Relaxed surfaces of ZrInCuS3 (Cmcm)

Miller indices refer to the conventional cell with roughly a = 3.7 Å, b = 13.8 Å, c = 9.7 Å. A slab's termination, or an adsorbate's site, needn't be the most stable one. Unless it was free, the lattice is the bulk crystal's, which may come from another functional.

A (010) slab (4 Cu, 4 In, 12 S and 4 Zr atoms), relaxed in r2SCAN+rVV10:
24
Lattice="3.6852 0 0 0 9.7289 0 0 0 29.0065" pbc="T T F"
In 0 7.297 7.883
S 1.843 5.376 9.312
S 1.843 9.217 9.312
S 0 2.432 10.159
Cu 1.843 7.297 10.519
Zr 0 0.056 11.075
Zr 0 4.808 11.075
Cu 1.843 2.432 11.564
S 0 7.297 11.942
S 1.843 0.511 12.81
S 1.843 4.354 12.81
In 1.843 7.297 14.316
In 0 2.432 14.691
S 0 5.375 16.197
S 0 9.218 16.197
S 1.843 2.432 17.064
Cu 0 7.297 17.442
Zr 1.843 4.921 17.931
Zr 1.843 9.673 17.931
Cu 0 2.432 18.487
S 1.843 7.297 18.847
S 0 0.512 19.694
S 0 4.352 19.694
In 1.843 2.432 21.124

A (010) slab (4 Cu, 4 In, 12 S and 4 Zr atoms), relaxed in r2SCAN+rVV10:
24
Lattice="3.6852 0 0 0 9.7289 0 0 0 28.5113" pbc="T T F"
In 0 2.432 7.85
S 0 5.336 9.066
S 0 9.257 9.066
S 1.843 2.432 9.956
Cu 0 7.297 10.213
Zr 1.843 4.921 10.786
Zr 1.843 9.672 10.786
Cu 0 2.432 11.436
S 1.843 7.297 11.672
S 0 0.481 12.56
S 0 4.384 12.56
In 0 7.297 14.183
In 1.843 2.432 14.328
S 1.843 5.345 15.952
S 1.843 9.248 15.952
S 0 2.432 16.839
Cu 1.843 7.297 17.075
Zr 0 0.057 17.725
Zr 0 4.808 17.725
Cu 1.843 2.432 18.299
S 0 7.297 18.555
S 1.843 0.472 19.446
S 1.843 4.393 19.446
In 1.843 7.297 20.661
